Relaxed point defects in Ba3Se2Au2 (P-3m1)

Each is one defect in a periodic cell, named by the atoms that it adds and removes. Nearby atoms may have rearranged, and its site needn't be the most stable one. Unless it was free, the lattice is the bulk crystal's, which may come from another functional.

One Ba vacancy (Au14Ba20Se14, charge -2), relaxed in r2SCAN:
48
Lattice="2.3036 11.97 0 -9.2145 7.98 0 -2.3036 3.99 13.2193" pbc="T T T"
Se -2.307 6.644 1.906
Se -4.624 10.649 1.927
Se -6.893 14.632 1.932
Se -2.3 14.608 1.932
Se -0.012 2.782 2.053
Se -6.793 6.587 2.063
Se -0.109 10.571 2.055
Ba -4.543 5.273 3.944
Ba 0.005 5.391 3.935
Ba -6.962 9.303 3.867
Ba -2.381 9.268 3.927
Ba -4.596 13.298 3.902
Ba 0.03 13.267 3.879
Ba -6.905 17.329 3.854
Au -2.293 6.644 6.015
Au -4.647 10.645 5.962
Au -0.027 10.607 5.975
Au -9.218 10.651 5.996
Au -6.854 14.641 5.953
Au -2.281 14.58 5.975
Au -4.594 18.631 5.979
Au -4.62 5.302 7.233
Au -6.934 9.354 7.238
Au -9.19 13.325 7.236
Au -4.569 13.29 7.25
Au 0.003 13.282 7.215
Au -6.922 17.289 7.195
Au -2.363 9.293 7.259
Ba -4.618 10.634 9.311
Ba -9.245 10.666 9.334
Ba -2.253 14.63 9.347
Ba -6.835 14.663 9.285
Ba -9.221 18.541 9.276
Ba -4.669 18.66 9.268
Ba -2.31 6.604 9.359
Se -2.423 17.345 11.147
Se -9.106 13.362 11.156
Se -9.202 21.149 11.158
Se -6.916 9.324 11.279
Se -2.32 9.301 11.277
Se -4.591 13.284 11.284
Se -6.908 17.289 11.304
Ba -4.568 7.898 13.215
Ba -7.003 11.967 13.216
Ba -2.256 12.041 13.218
Ba -9.264 15.881 13.208
Ba -4.515 15.957 13.21
Ba -6.95 20.024 13.212

One Au vacancy (Au13Ba21Se14, charge +1), relaxed in r2SCAN:
48
Lattice="2.3036 11.97 0 -9.2145 7.98 0 -2.3036 3.99 13.2193" pbc="T T T"
Ba -2.312 3.998 0.024
Ba -6.931 11.932 0.028
Ba -2.313 11.957 0.002
Se -6.887 6.662 1.932
Se -2.288 6.668 1.926
Se -4.616 10.613 1.948
Se 0.005 10.646 1.947
Se -6.92 14.644 1.929
Se -2.311 14.615 1.943
Se -9.213 10.638 2.243
Ba -4.602 5.306 3.899
Ba -0.002 5.458 3.919
Ba -6.8 9.244 3.937
Ba -2.305 9.304 3.913
Ba -0.108 13.231 3.932
Ba -4.627 13.311 3.908
Ba -6.889 17.304 3.909
Au -2.355 6.654 5.975
Au 0.007 10.571 5.983
Au -4.567 10.67 5.98
Au -6.866 14.655 5.977
Au -2.324 14.662 5.972
Au -4.603 18.575 5.983
Au -4.622 5.333 7.232
Au -6.747 9.213 7.242
Au -2.308 9.294 7.231
Au -0.175 13.177 7.237
Au -4.591 13.316 7.226
Au -9.219 13.536 7.224
Au -6.91 17.293 7.243
Ba -9.21 10.648 9.063
Ba -2.345 6.653 9.323
Ba -4.569 10.659 9.311
Ba -6.889 14.631 9.315
Ba -2.3 14.671 9.309
Ba -9.206 18.574 9.325
Ba -4.617 18.586 9.329
Se -6.916 9.315 11.205
Se -9.231 13.277 11.218
Se -9.171 21.321 11.201
Se -2.301 9.29 11.302
Se -4.587 13.312 11.252
Se -6.932 17.261 11.302
Se -2.3 17.303 11.315
Ba -11.499 11.975 13.218
Ba -6.909 11.96 13.158
Ba -2.278 11.997 13.183
Ba -6.905 19.967 13.174

One Se vacancy (Au14Ba21Se13, charge +2), loosely relaxed in r2SCAN:
48
Lattice="2.3036 11.97 0 -9.2145 7.98 0 -2.3036 3.99 13.2193" pbc="T T T"
Ba -4.614 8.005 0.002
Ba -0.023 7.963 0.013
Ba -2.28 11.961 0.01
Ba -4.605 15.962 0.014
Se -6.934 6.696 1.945
Se -6.935 14.582 1.947
Se -2.25 14.628 1.947
Se -2.285 6.594 1.956
Se -4.665 10.645 1.957
Se 0.041 10.689 1.952
Ba -4.592 5.299 3.921
Ba -2.305 9.303 3.917
Ba -4.628 13.302 3.922
Ba -6.9 17.309 3.921
Ba 0.002 5.495 4.044
Ba -6.761 9.222 4.057
Ba -0.149 13.208 4.05
Au -9.22 10.644 5.716
Au -2.328 6.674 6.007
Au -0.01 10.58 5.989
Au -4.557 10.655 5.995
Au -2.339 14.633 5.997
Au -6.883 14.661 6.001
Au -4.582 18.57 5.987
Au -4.595 5.313 7.237
Au -9.227 13.272 7.248
Au -4.623 13.298 7.23
Au -6.912 17.301 7.233
Au -2.318 9.304 7.258
Au -6.954 9.366 7.252
Au 0.021 13.315 7.254
Ba -9.231 10.654 9.247
Ba -2.308 6.649 9.307
Ba -4.596 10.661 9.296
Ba -6.901 14.61 9.291
Ba -2.323 14.638 9.287
Ba -9.216 18.597 9.271
Ba -4.596 18.629 9.261
Se -6.949 9.33 11.228
Se -6.87 17.307 11.243
Se -9.221 21.24 11.234
Se -2.302 9.27 11.319
Se -9.248 13.321 11.295
Se -4.604 13.303 11.269
Se -2.276 17.313 11.307
Ba -4.747 8.062 13.106
Ba -9.081 16.033 13.105
Ba -9.21 23.789 13.103

One Se vacancy (Au14Ba21Se13, charge +1, atomic moments summing to 0.2 μB), loosely relaxed in r2SCAN:
48
Lattice="2.3036 11.97 0 -9.2145 7.98 0 -2.3036 3.99 13.2193" pbc="T T T"
Ba -0.008 7.973 0.001
Ba -2.293 11.964 0.005
Ba -4.61 15.963 0.002
Se -2.293 6.625 1.949
Se -6.921 6.671 1.948
Se -6.924 14.609 1.948
Se -2.283 14.628 1.948
Se -4.634 10.638 1.956
Se 0.016 10.661 1.952
Ba -4.598 5.308 3.917
Ba -2.305 9.304 3.918
Ba -4.62 13.305 3.922
Ba -6.903 17.301 3.917
Ba 0.001 5.38 3.979
Ba -6.859 9.279 3.99
Ba -0.052 13.27 3.979
Au -9.217 10.639 5.836
Au -2.316 6.655 5.98
Au -0.002 10.604 5.971
Au -4.574 10.651 5.974
Au -6.894 14.646 5.977
Au -2.318 14.633 5.978
Au -4.593 18.588 5.972
Au -4.607 5.321 7.241
Au -2.314 9.304 7.246
Au -4.615 13.305 7.236
Au -6.914 17.296 7.238
Au -6.924 9.335 7.254
Au -9.224 13.299 7.251
Au -0.001 13.306 7.25
Ba -2.306 6.647 9.295
Ba -9.219 10.643 9.256
Ba -4.602 10.658 9.289
Ba -6.905 14.62 9.288
Ba -2.311 14.631 9.288
Ba -9.213 18.614 9.278
Ba -4.611 18.623 9.275
Se -6.913 9.312 11.256
Se -2.302 9.293 11.284
Se -9.232 13.309 11.276
Se -4.605 13.303 11.269
Se -6.912 17.285 11.267
Se -2.296 17.302 11.281
Se -9.212 21.283 11.258
Ba -4.651 8.005 13.184
Ba -6.917 11.983 13.218
Ba -9.176 15.979 13.187
Ba -9.212 23.892 13.18

One interstitial Ba atom (Au14Ba22Se14, charge +2), relaxed in r2SCAN:
50
Lattice="2.3036 11.97 0 -9.2145 7.98 0 -2.3036 3.99 13.2193" pbc="T T T"
Ba -4.657 7.917 0.03
Ba -6.925 11.841 0.033
Ba -2.322 11.908 0.032
Se -0.207 2.628 1.796
Se -2.296 6.592 1.843
Se -6.977 6.542 1.875
Se 0.114 10.611 1.869
Se -6.908 14.514 1.876
Se -2.434 14.614 1.872
Se -4.827 10.263 2.543
Ba -4.596 5.303 3.821
Ba -0.044 5.262 3.805
Ba -7.638 9.088 3.805
Ba -1.941 9.224 3.777
Ba -0.248 13.274 3.832
Ba -6.87 17.111 3.838
Ba -4.654 13.25 3.92
Au 0.217 10.631 5.935
Au -9.606 10.736 5.9
Au -6.928 14.521 5.944
Au -2.369 6.736 5.966
Ba -4.842 9.226 5.987
Au -2.468 14.708 6.031
Au -4.632 18.563 5.965
Au -2.443 11.78 6.1
Au -7.018 11.609 6.674
Au -9.353 13.356 7.119
Au -4.633 5.378 7.155
Au -4.667 13.09 7.241
Au -0.12 13.257 7.164
Au -6.887 17.179 7.17
Au -2 9.225 7.28
Ba -9.277 10.649 9.178
Ba -2.335 6.596 9.334
Ba -6.928 14.542 9.253
Ba -2.347 14.597 9.272
Ba -4.666 18.404 9.309
Ba -9.131 18.574 9.315
Ba -4.446 10.752 9.502
Se -6.935 9.26 10.969
Se -9.198 13.221 11.226
Se -2.395 17.205 11.243
Se -9.224 21.247 11.162
Se -2.238 9.24 11.287
Se -4.639 13.287 11.339
Se -6.913 17.146 11.295
Ba -4.698 7.949 13.099
Ba -0.026 15.906 13.083
Ba -6.958 19.895 13.109
Ba -2.25 11.911 13.16

One interstitial Ba atom (Au14Ba22Se14, charge +1, atomic moments summing to 0.3 μB), relaxed in r2SCAN:
50
Lattice="2.3036 11.97 0 -9.2145 7.98 0 -2.3036 3.99 13.2193" pbc="T T T"
Ba -4.662 7.916 0.025
Ba -6.934 11.838 0.034
Ba -2.329 11.905 0.055
Se -0.207 2.619 1.787
Se -6.981 6.544 1.843
Se -2.298 6.595 1.842
Se 0.108 10.601 1.859
Se -6.907 14.51 1.875
Se -2.432 14.618 1.873
Se -4.808 10.298 2.484
Ba -4.606 5.318 3.831
Ba -0.047 5.255 3.819
Ba -7.603 9.095 3.802
Ba -1.936 9.233 3.79
Ba -6.86 17.121 3.847
Ba -4.651 13.252 3.935
Ba -0.239 13.261 3.851
Au 0.225 10.614 5.914
Au -9.583 10.722 5.893
Au -6.959 14.538 5.935
Au -4.632 18.566 5.948
Au -2.356 6.727 5.961
Ba -4.834 9.172 6.031
Au -2.462 14.725 6.023
Au -2.444 11.785 6.102
Au -7.001 11.621 6.681
Au -9.351 13.356 7.127
Au -4.663 5.391 7.172
Au -0.119 13.255 7.164
Au -6.891 17.177 7.171
Au -1.992 9.215 7.286
Au -4.663 13.112 7.256
Ba -9.271 10.638 9.166
Ba -6.936 14.539 9.232
Ba -2.343 6.598 9.316
Ba -2.345 14.609 9.264
Ba -4.683 18.408 9.313
Ba -9.138 18.564 9.289
Ba -4.444 10.752 9.481
Se -6.931 9.266 10.986
Se -9.207 13.223 11.22
Se -9.228 21.239 11.162
Se -2.244 9.243 11.295
Se -4.633 13.291 11.346
Se -6.92 17.14 11.302
Se -2.401 17.208 11.262
Ba -4.698 7.948 13.107
Ba -0.029 15.901 13.086
Ba -6.961 19.892 13.116
Ba -2.25 11.909 13.174

One interstitial Au atom (Au15Ba21Se14, charge +1), relaxed in r2SCAN:
50
Lattice="2.3036 11.97 0 -9.2145 7.98 0 -2.3036 3.99 13.2193" pbc="T T T"
Se 0.008 2.686 1.934
Se -6.885 6.656 1.919
Se -2.284 6.661 1.897
Se -6.865 14.639 1.935
Se -2.289 14.628 1.93
Se 0.017 10.644 1.957
Se -4.595 10.663 1.951
Ba -2.31 9.297 3.833
Ba -4.552 5.306 3.867
Ba 0.027 5.373 3.861
Ba -6.906 9.319 3.853
Ba -4.583 13.319 3.922
Ba 0.014 13.319 3.903
Ba -6.873 17.304 3.885
Au -2.263 6.68 5.928
Au -4.491 18.612 5.912
Au -0.006 10.618 6.019
Au -9.206 10.729 5.964
Au -2.26 14.627 5.982
Au -6.874 14.663 5.999
Au -4.608 10.6 6.069
Au -6.886 19.965 6.585
Au -6.853 9.358 7.146
Au -2.253 9.379 7.092
Au -4.598 5.35 7.183
Au -9.206 13.296 7.163
Au -4.6 13.292 7.234
Au -6.865 17.229 7.202
Au -0.067 13.338 7.253
Ba -2.281 6.656 9.238
Ba -9.209 10.65 9.283
Ba -4.558 10.676 9.332
Ba -6.897 14.6 9.301
Ba -2.316 14.664 9.295
Ba -9.174 18.635 9.31
Ba -4.577 18.625 9.26
Se -6.886 9.328 11.208
Se -2.275 9.309 11.211
Se -9.221 13.314 11.229
Se -6.876 17.286 11.23
Se -2.276 17.313 11.233
Se -9.201 21.296 11.245
Se -4.587 13.312 11.266
Ba -4.593 7.984 13.183
Ba -11.508 11.984 13.194
Ba -6.908 11.983 13.184
Ba -2.267 11.978 13.198
Ba -9.194 15.971 13.19
Ba -4.582 15.979 13.201
Ba -6.88 19.957 13.188

One interstitial Au atom (Au15Ba21Se14, charge +3), loosely relaxed in r2SCAN:
50
Lattice="2.3036 11.97 0 -9.2145 7.98 0 -2.3036 3.99 13.2193" pbc="T T T"
Ba -4.636 7.986 0.004
Ba -2.304 11.988 0.007
Se -2.295 6.623 1.929
Se -0.007 2.671 1.957
Se -6.909 6.638 1.973
Se 0.016 10.628 1.978
Se -6.89 14.625 1.968
Se -2.307 14.637 1.98
Se -4.622 10.663 2.052
Ba -2.299 9.272 3.757
Ba -4.577 5.314 3.88
Ba 0.02 5.35 3.879
Ba -6.947 9.29 3.864
Ba -4.603 13.333 3.918
Ba 0.002 13.303 3.886
Ba -6.901 17.276 3.908
Au -2.293 6.646 6.035
Au -9.206 10.723 6.008
Au -4.555 18.573 6.036
Au -0.017 10.611 6.113
Au -6.896 14.645 6.051
Au -2.267 14.589 6.066
Au -4.622 10.608 6.346
Au -6.909 19.95 6.611
Au -2.284 9.344 6.865
Au -4.643 5.361 7.143
Au -6.888 9.338 7.1
Au -9.225 13.287 7.161
Au -4.617 13.303 7.173
Au -0.049 13.348 7.169
Au -6.914 17.208 7.199
Ba -2.305 6.611 9.292
Ba -9.222 10.653 9.302
Ba -6.926 14.601 9.331
Ba -2.331 14.636 9.329
Ba -9.173 18.637 9.348
Ba -4.603 18.612 9.323
Ba -4.609 10.675 9.453
Se -6.923 9.319 11.232
Se -2.284 9.285 11.157
Se -9.232 13.301 11.238
Se -6.899 17.277 11.25
Se -2.296 17.281 11.227
Se -9.215 21.288 11.232
Se -4.612 13.322 11.275
Ba -4.602 7.955 13.194
Ba -2.272 11.966 13.202
Ba -9.211 15.957 13.211
Ba 0.001 15.956 13.209
Ba -6.91 19.951 13.212

One interstitial Au atom (Au15Ba21Se14, charge -1), relaxed in r2SCAN:
50
Lattice="2.3036 11.97 0 -9.2145 7.98 0 -2.3036 3.99 13.2193" pbc="T T T"
Ba 0.017 7.989 0.001
Ba -2.301 11.967 0
Ba 2.298 11.964 0.011
Se -0.004 2.668 1.948
Se -2.302 6.648 1.914
Se -4.619 10.643 1.926
Se -6.885 14.649 1.94
Se -2.297 14.617 1.923
Se -6.907 6.649 1.952
Se -0.001 10.634 1.971
Ba -4.571 5.279 3.905
Ba 0.023 5.378 3.908
Ba -6.916 9.341 3.945
Ba -2.354 9.284 3.902
Ba -4.592 13.311 3.933
Ba 0.001 13.304 3.967
Ba -6.901 17.319 3.979
Au -9.232 10.736 5.918
Au -4.476 18.633 5.904
Au -2.306 6.644 5.959
Au -0.112 10.615 5.957
Au -4.573 10.661 5.975
Au -6.896 14.633 5.995
Au -2.3 14.625 5.963
Au -6.909 19.945 6.603
Au -4.61 5.324 7.244
Au -2.336 9.285 7.234
Au -9.225 13.295 7.215
Au -4.601 13.302 7.249
Au -6.801 9.334 7.251
Au -0.116 13.299 7.301
Au -6.904 17.19 7.295
Ba -9.22 10.612 9.236
Ba -4.608 18.609 9.24
Ba -2.314 6.636 9.276
Ba -4.552 10.663 9.306
Ba -6.928 14.572 9.304
Ba -2.333 14.669 9.302
Ba -9.207 18.591 9.261
Se -6.905 9.313 11.236
Se -2.287 9.309 11.281
Se -9.234 13.278 11.271
Se -4.603 13.298 11.293
Se -6.904 17.282 11.261
Se -2.304 17.3 11.283
Se -9.216 21.278 11.257
Ba -4.604 7.981 13.203
Ba -6.924 11.96 13.209
Ba -9.213 15.959 13.212
Ba -6.9 19.954 13.195

One interstitial Au atom (Au15Ba21Se14, charge +4, atomic moments summing to 1.4 μB), relaxed in r2SCAN:
50
Lattice="2.3036 11.97 0 -9.2145 7.98 0 -2.3036 3.99 13.2193" pbc="T T T"
Ba -2.298 11.975 0.01
Se -2.3 6.638 1.923
Se -0.009 2.667 1.981
Se -6.901 6.641 1.991
Se 0.011 10.627 2.004
Se -4.621 10.654 2.016
Se -6.88 14.624 1.989
Se -2.308 14.619 1.982
Ba -4.565 5.303 3.83
Ba -0.002 5.353 3.819
Ba -6.931 9.298 3.83
Ba -2.318 9.265 3.775
Ba -0.002 13.303 3.848
Ba -4.598 13.309 3.895
Ba -6.889 17.277 3.853
Au -2.293 6.673 6.032
Au -9.247 10.736 6.113
Au -2.295 14.619 6.13
Au -4.52 18.58 6.114
Au -0.01 10.586 6.164
Au -6.88 14.617 6.156
Au -4.625 10.586 6.255
Au -6.91 19.948 6.6
Au -6.898 9.358 7.047
Au -2.286 9.364 6.955
Au -4.614 5.331 7.079
Au -9.241 13.311 7.052
Au -0.085 13.336 7.091
Au -6.877 17.192 7.098
Au -4.615 13.277 7.174
Ba -2.308 6.641 9.311
Ba -9.232 10.651 9.356
Ba -4.588 10.683 9.435
Ba -6.905 14.596 9.39
Ba -2.341 14.645 9.379
Ba -9.187 18.631 9.381
Ba -4.601 18.615 9.36
Se -6.918 9.321 11.205
Se -2.286 9.294 11.192
Se -9.242 13.304 11.218
Se -6.897 17.281 11.229
Se -2.293 17.3 11.225
Se -9.219 21.288 11.219
Se -4.607 13.311 11.285
Ba -4.608 7.973 13.196
Ba -6.931 11.973 13.213
Ba -2.28 11.966 13.214
Ba -9.212 15.959 13.213
Ba -0.004 15.958 13.218
Ba -6.902 19.951 13.21

One interstitial Au atom (Au15Ba21Se14, charge +2, atomic moments summing to 0.5 μB), loosely relaxed in r2SCAN:
50
Lattice="2.3036 11.97 0 -9.2145 7.98 0 -2.3036 3.99 13.2193" pbc="T T T"
Ba -4.632 7.979 -0.001
Ba -2.301 11.98 0.014
Ba 2.303 11.964 -0.001
Se -0.011 2.673 1.949
Se -2.296 6.636 1.921
Se -6.905 6.642 1.967
Se 0.011 10.625 1.989
Se -4.619 10.655 2.034
Se -6.883 14.624 1.957
Se -2.308 14.626 1.964
Ba -2.311 9.268 3.799
Ba -4.569 5.302 3.887
Ba 0.017 5.36 3.886
Ba -6.948 9.298 3.869
Ba -4.606 13.325 3.933
Ba 0 13.309 3.904
Ba -6.889 17.272 3.918
Au -2.295 6.676 5.988
Au -9.24 10.734 5.972
Au -6.888 14.632 6.026
Au -2.278 14.6 6.029
Au -4.532 18.585 5.989
Au -0.003 10.6 6.093
Au -4.635 10.58 6.242
Au -6.909 19.951 6.607
Au -2.273 9.372 6.966
Au -6.904 9.351 7.113
Au -4.631 5.351 7.178
Au -9.232 13.299 7.183
Au -4.612 13.273 7.218
Au -0.072 13.334 7.216
Au -6.885 17.197 7.233
Ba -2.299 6.624 9.272
Ba -9.232 10.656 9.288
Ba -6.926 14.591 9.321
Ba -2.337 14.645 9.316
Ba -9.175 18.628 9.336
Ba -4.606 18.61 9.301
Ba -4.595 10.678 9.409
Se -6.918 9.321 11.218
Se -2.287 9.291 11.177
Se -2.295 17.291 11.244
Se -9.218 21.285 11.242
Se -9.239 13.302 11.252
Se -4.609 13.312 11.288
Se -6.895 17.276 11.26
Ba -4.607 7.97 13.201
Ba -2.276 11.964 13.215
Ba -9.212 15.958 13.216
Ba -6.904 19.954 13.215

One interstitial Se atom (Au14Ba21Se15, charge +2), loosely relaxed in r2SCAN:
50
Lattice="2.3036 11.97 0 -9.2145 7.98 0 -2.3036 3.99 13.2193" pbc="T T T"
Ba -9.205 7.996 0.017
Se -2.298 6.646 1.943
Se -4.605 10.665 1.91
Se -6.889 14.639 1.94
Se -2.303 14.657 1.919
Se 0.03 2.692 1.977
Se -6.909 6.686 2
Se 0.019 10.66 1.992
Ba 0.034 5.358 3.79
Ba -2.306 9.318 3.756
Ba -4.624 5.311 3.855
Ba -6.824 9.363 3.93
Ba -4.58 13.295 3.911
Ba -0.048 13.373 3.875
Ba -6.905 17.266 3.926
Se -6.879 20.021 5.819
Au -4.362 10.6 6.001
Au -6.923 14.538 6.038
Au -2.379 14.707 5.971
Au -2.341 6.57 6.101
Au -9.257 10.617 6.11
Au 0.093 10.8 6.15
Au -4.593 18.618 6.082
Au -1.896 9.195 6.845
Au -9.214 13.15 6.932
Au -4.708 5.363 7.087
Au -4.588 13.285 7.204
Au -6.658 9.415 7.332
Au -0.2 13.483 7.331
Au -6.889 17.096 7.33
Ba -2.331 6.624 9.295
Ba -9.197 10.583 9.337
Ba -4.542 10.721 9.33
Ba -6.874 14.581 9.334
Ba -2.375 14.685 9.323
Ba -4.611 18.657 9.318
Ba -9.132 18.677 9.351
Se -2.267 9.303 11.143
Se -9.245 13.298 11.163
Se -2.281 17.33 11.234
Se -6.878 9.342 11.276
Se -4.607 13.319 11.302
Se -6.883 17.299 11.27
Se -9.213 21.316 11.286
Ba -4.588 7.994 13.184
Ba -6.932 11.98 13.192
Ba -2.275 11.991 13.186
Ba -9.197 15.977 13.174
Ba -4.588 15.993 13.204
Ba -6.898 19.98 13.218

One interstitial Se atom (Au14Ba21Se15, charge +4), loosely relaxed in r2SCAN:
50
Lattice="2.3036 11.97 0 -9.2145 7.98 0 -2.3036 3.99 13.2193" pbc="T T T"
Ba 0.027 7.978 0.009
Ba -2.292 11.975 0.018
Se -2.31 6.653 1.942
Se -0.015 2.659 1.984
Se -6.917 6.652 1.982
Se -0.009 10.638 2.023
Se -4.613 10.658 1.988
Se -6.875 14.637 2.027
Se -2.3 14.608 2.027
Ba -4.589 5.312 3.82
Ba -0.009 5.339 3.813
Ba -6.93 9.316 3.851
Ba -2.348 9.271 3.865
Ba -4.606 13.304 3.912
Ba 0.015 13.297 3.902
Ba -6.918 17.323 3.883
Au -2.3 6.592 6.052
Au -0.108 10.616 6.138
Au -9.254 10.698 6.105
Au -4.636 10.67 6.098
Au -4.513 18.6 6.059
Au -2.256 14.64 6.242
Au -6.945 14.675 6.236
Se -6.907 19.951 6.612
Au -4.648 5.308 6.966
Au -9.178 13.256 6.97
Au -6.806 9.324 7.065
Au -2.285 9.28 7.118
Au -0.092 13.309 7.15
Au -6.875 17.233 7.107
Au -4.607 13.358 7.151
Ba -2.299 6.644 9.295
Ba -9.209 10.607 9.325
Ba -4.556 10.677 9.346
Ba -4.617 18.616 9.307
Ba -6.899 14.612 9.395
Ba -2.315 14.639 9.389
Ba -9.19 18.611 9.358
Se -6.897 9.313 11.184
Se -2.292 9.291 11.224
Se -9.245 13.291 11.181
Se -6.89 17.289 11.225
Se -2.302 17.312 11.18
Se -9.203 21.276 11.225
Se -4.595 13.295 11.263
Ba -4.611 7.971 13.187
Ba -6.932 11.977 13.199
Ba -9.21 15.958 13.212
Ba -0.013 15.96 13.205
Ba -6.894 19.947 13.218

One interstitial Se atom (Au14Ba21Se15, charge -2), relaxed in r2SCAN:
50
Lattice="2.3036 11.97 0 -9.2145 7.98 0 -2.3036 3.99 13.2193" pbc="T T T"
Se 0.047 10.638 1.837
Se 0.021 2.671 1.878
Se -6.837 6.681 1.883
Se -2.226 6.666 1.88
Se -6.849 14.662 1.861
Se -2.291 14.67 1.866
Se -4.526 10.665 2.012
Ba -0.017 13.313 3.823
Ba -6.873 17.34 3.847
Ba 0.062 5.292 3.892
Ba -2.164 9.262 3.912
Ba -4.602 13.365 3.896
Ba -4.546 5.438 3.959
Ba -6.885 9.31 3.956
Au -2.196 6.58 5.943
Se -4.478 8.581 5.894
Au -9.358 10.639 5.897
Au 0.141 10.713 5.902
Au -2.273 14.625 5.905
Au -6.924 14.716 5.851
Au -4.66 18.502 5.916
Au -6.863 11.905 6.464
Au -7.224 9.134 7.25
Au -9.255 13.288 7.234
Au -0.027 13.307 7.196
Au -4.551 13.391 7.16
Au -6.903 17.227 7.238
Au -4.567 5.243 7.268
Au -1.806 9.147 7.325
Ba -4.529 10.467 8.717
Ba -9.206 10.658 9.248
Ba -6.905 14.584 9.209
Ba -4.6 18.546 9.24
Ba -2.257 6.629 9.295
Ba -2.24 14.608 9.271
Ba -9.065 18.653 9.29
Se -6.809 9.335 11.157
Se -2.257 9.317 11.216
Se -4.572 13.269 11.155
Se -9.158 13.321 11.289
Se -6.847 17.262 11.293
Se -2.265 17.276 11.267
Se -9.158 21.32 11.279
Ba -4.566 8.009 13.134
Ba -6.827 11.976 13.146
Ba -2.269 11.966 13.107
Ba -6.828 19.989 13.148
Ba -11.461 11.988 13.197
Ba -4.567 15.936 13.175
Ba -9.172 15.97 13.199

One interstitial Se atom (Au14Ba21Se15, charge +1, atomic moments summing to 0.5 μB), loosely relaxed in r2SCAN:
50
Lattice="2.3036 11.97 0 -9.2145 7.98 0 -2.3036 3.99 13.2193" pbc="T T T"
Ba -9.207 7.993 0.024
Se -2.283 6.641 1.933
Se -4.604 10.655 1.91
Se -6.895 14.634 1.921
Se -2.295 14.653 1.906
Se 0.019 2.702 1.957
Se -6.905 6.669 1.995
Se 0.015 10.648 2.002
Ba -2.32 9.308 3.773
Ba -4.602 5.315 3.867
Ba 0.036 5.358 3.869
Ba -6.871 9.36 3.93
Ba -4.584 13.304 3.906
Ba -0.021 13.385 3.884
Ba -6.885 17.248 3.934
Se -6.934 19.915 5.827
Au -2.325 6.599 6.049
Au -4.435 10.621 5.954
Au -9.222 10.686 6.022
Au -6.9 14.544 5.995
Au -2.366 14.7 5.958
Au -4.542 18.628 6.052
Au 0.007 10.792 6.15
Au -2.014 9.245 6.908
Au -4.664 5.357 7.124
Au -9.203 13.218 7.115
Au -4.584 13.294 7.222
Au -6.712 9.413 7.318
Au -0.154 13.513 7.314
Au -6.878 17.096 7.337
Ba -2.276 6.6 9.273
Ba -9.197 10.63 9.299
Ba -4.537 10.708 9.291
Ba -6.903 14.562 9.321
Ba -2.367 14.684 9.312
Ba -4.599 18.645 9.298
Ba -9.117 18.678 9.338
Se -2.256 9.307 11.136
Se -9.237 13.286 11.244
Se -2.277 17.321 11.241
Se -6.876 9.338 11.257
Se -4.602 13.295 11.306
Se -6.88 17.298 11.272
Se -9.209 21.314 11.281
Ba -4.582 7.994 13.176
Ba -6.928 11.967 13.202
Ba -2.272 11.98 13.19
Ba -9.197 15.969 13.185
Ba -4.588 15.981 13.203
Ba -6.893 19.978 13.21

One interstitial Se atom (Au14Ba21Se15, charge +3, atomic moments summing to 0.5 μB), loosely relaxed in r2SCAN:
50
Lattice="2.3036 11.97 0 -9.2145 7.98 0 -2.3036 3.99 13.2193" pbc="T T T"
Ba 0.025 7.965 0.002
Ba -2.302 11.978 0.016
Ba -4.597 15.959 0.008
Se -2.314 6.646 1.934
Se -0.005 2.645 1.988
Se -6.922 6.669 1.991
Se -0.006 10.633 1.962
Se -4.624 10.666 1.955
Se -6.878 14.639 2.04
Se -2.295 14.604 2.035
Ba -4.59 5.318 3.819
Ba -0.019 5.338 3.815
Ba -6.906 9.343 3.914
Ba -2.366 9.281 3.883
Ba -4.6 13.293 3.936
Ba 0.018 13.254 3.907
Ba -6.939 17.342 3.904
Au -2.3 6.577 6.031
Au -0.154 10.527 5.988
Au -4.588 10.694 6.03
Au -9.257 10.691 6.079
Au -4.501 18.676 6.056
Au -2.234 14.634 6.249
Au -6.954 14.696 6.24
Se -6.904 19.958 6.622
Au -4.67 5.308 6.961
Au -9.168 13.246 6.969
Au -0.098 13.237 7.144
Au -6.871 17.253 7.129
Au -2.328 9.256 7.189
Au -6.761 9.418 7.207
Au -4.611 13.374 7.175
Ba -2.302 6.656 9.276
Ba -9.183 10.591 9.303
Ba -4.541 10.664 9.328
Ba -9.217 18.582 9.288
Ba -4.62 18.66 9.297
Ba -6.891 14.611 9.393
Ba -2.314 14.629 9.389
Se -6.901 9.312 11.241
Se -9.241 13.288 11.17
Se -6.9 17.303 11.22
Se -2.308 17.312 11.176
Se -9.197 21.258 11.215
Se -2.282 9.281 11.255
Se -4.593 13.301 11.273
Ba -4.604 7.969 13.193
Ba -6.932 11.979 13.205
Ba -9.212 15.958 13.213
Ba -0.004 15.958 13.201

One interstitial Se atom (Au14Ba21Se15, charge -1, atomic moments summing to 0.4 μB), relaxed in r2SCAN:
50
Lattice="2.3036 11.97 0 -9.2145 7.98 0 -2.3036 3.99 13.2193" pbc="T T T"
Se 0.045 10.642 1.845
Se -6.854 14.658 1.842
Se 0.049 2.667 1.876
Se -6.84 6.673 1.883
Se -2.247 6.687 1.911
Se -2.278 14.679 1.872
Se -4.536 10.675 2.039
Ba 0.037 5.307 3.833
Ba 0.01 13.313 3.819
Ba -4.585 13.417 3.843
Ba -6.892 17.314 3.839
Ba -6.874 9.273 3.922
Ba -2.167 9.311 3.915
Ba -4.559 5.406 3.952
Au -6.937 14.668 5.844
Se -4.449 8.365 5.92
Au -9.303 10.655 5.881
Au 0.155 10.718 5.908
Au -2.261 14.581 5.926
Au -4.679 18.484 5.915
Au -2.286 6.659 6.02
Au -6.955 11.973 6.862
Au -9.367 13.339 7.094
Au -4.54 13.359 7.104
Au -7.124 9.166 7.166
Au 0.027 13.317 7.173
Au -6.905 17.205 7.208
Au -4.596 5.182 7.277
Au -1.814 9.238 7.352
Ba -4.498 10.493 8.818
Ba -9.188 10.665 9.229
Ba -6.908 14.584 9.201
Ba -4.581 18.541 9.226
Ba -2.287 6.648 9.305
Ba -2.226 14.587 9.273
Ba -9.037 18.666 9.302
Se -6.809 9.327 11.127
Se -4.574 13.269 11.136
Se -2.25 9.325 11.218
Se -9.173 13.32 11.245
Se -6.831 17.258 11.274
Se -2.271 17.279 11.259
Se -9.148 21.321 11.27
Ba -4.561 8.016 13.137
Ba -6.829 11.973 13.134
Ba -2.276 11.974 13.11
Ba -6.822 19.985 13.133
Ba -11.468 11.984 13.185
Ba -4.563 15.937 13.17
Ba -9.165 15.972 13.181
